Relaxed point defects in Ti2Au (I4/mmm)

Each is one defect in a periodic cell, named by the atoms that it adds and removes. Nearby atoms may have rearranged, and its site needn't be the most stable one. Unless it was free, the lattice is the bulk crystal's, which may come from another functional.

One interstitial He atom (Au16HeTi32), relaxed in r2SCAN with the lattice free:
49
Lattice="6.0316 6.0834 0 6.0316 -6.0834 0 0 0 -11.2342" pbc="T T T"
Au 6.032 -2.948 -11.186
Au 6.032 -0.094 -11.186
Au 2.985 -0.016 -11.161
Au 9.078 -0.016 -11.161
Au 3.047 3.058 -11.161
Au 9.016 3.058 -11.161
He 6.032 4.563 -10.176
Ti 4.551 -4.59 -9.383
Ti 1.48 1.493 -9.383
Ti 4.551 1.548 -9.383
Ti 7.512 1.548 -9.383
Ti 4.515 -1.521 -9.287
Ti 7.548 -1.521 -9.287
Ti 1.555 -1.521 -9.182
Ti 10.509 -1.521 -9.182
Ti 6.032 -3.096 -7.504
Ti 3.041 0.079 -7.475
Ti 6.032 0.054 -7.504
Ti 9.023 0.079 -7.475
Ti 2.991 2.963 -7.475
Ti 9.072 2.963 -7.475
Ti 6.032 -5.984 -7.441
Ti 6.032 2.942 -7.441
Au 4.531 -1.521 -5.756
Au 7.532 -1.521 -5.756
Au 4.53 4.563 -5.797
Au 7.533 4.563 -5.797
Au 4.533 -4.56 -5.443
Au 7.531 -4.56 -5.443
Au 4.533 1.518 -5.443
Au 7.531 1.518 -5.443
Ti 2.991 -2.964 -3.773
Ti 6.032 -2.969 -3.758
Ti 9.072 -2.964 -3.773
Ti 2.991 -0.077 -3.773
Ti 6.032 -0.073 -3.758
Ti 9.072 -0.077 -3.773
Ti 6.032 3.114 -3.693
Ti 6.032 6.011 -3.693
Ti 4.466 -4.491 -1.989
Ti 7.598 -4.491 -1.989
Ti 4.466 1.45 -1.989
Ti 7.598 1.45 -1.989
Ti 4.522 -1.521 -1.877
Ti 7.541 -1.521 -1.877
Ti 1.541 -1.521 -1.817
Ti 10.522 -1.521 -1.817
Au 6.032 -5.781 -0.356
Au 6.032 2.739 -0.356
